Relaxed structures: P-6m2 WN(0001) on R-3c InF3(01-12)

4 cells of WN(0001) on 1 of InF3(01-12), with [10-10] along [2-1-10]; the film is strained by +3.1% and +1.0% in the plane and −1.4% along its normal. The learned potential PET-MAD placed the film on the substrate, for up to three pairs of terminations. DFT then relaxed up to 6 Å on each side of the interface, with the rest of the substrate held and the rest of the film rigid, and the same atoms of each slab alone.

The strained slab of P-6m2 WN(0001) alone (16 N and 16 W atoms), relaxed in r2SCAN+rVV10:
32
Lattice="5.0827 0 0 0 5.7461 0 0 0 23.04" pbc="T T F"
W 2.244 1.224 6.733
W 4.786 2.66 6.733
W 2.244 4.097 6.733
W 4.786 5.533 6.733
N 3.895 1.224 8.111
N 1.353 2.661 8.111
N 3.895 4.097 8.111
N 1.353 5.534 8.111
W 2.217 1.224 9.492
W 4.759 2.66 9.492
W 2.217 4.097 9.492
W 4.759 5.533 9.492
N 3.924 1.224 10.931
N 1.382 2.66 10.931
N 3.924 4.097 10.931
N 1.382 5.534 10.931
W 2.249 1.224 12.332
W 4.791 2.66 12.332
W 2.249 4.097 12.332
W 4.791 5.533 12.332
N 3.933 1.223 13.671
N 1.392 2.66 13.671
N 3.933 4.096 13.671
N 1.392 5.533 13.671
W 2.22 1.225 15.224
W 4.762 2.661 15.224
W 2.22 4.098 15.224
W 4.762 5.534 15.224
N 3.893 1.228 16.323
N 1.352 2.664 16.323
N 3.893 4.101 16.323
N 1.352 5.538 16.323
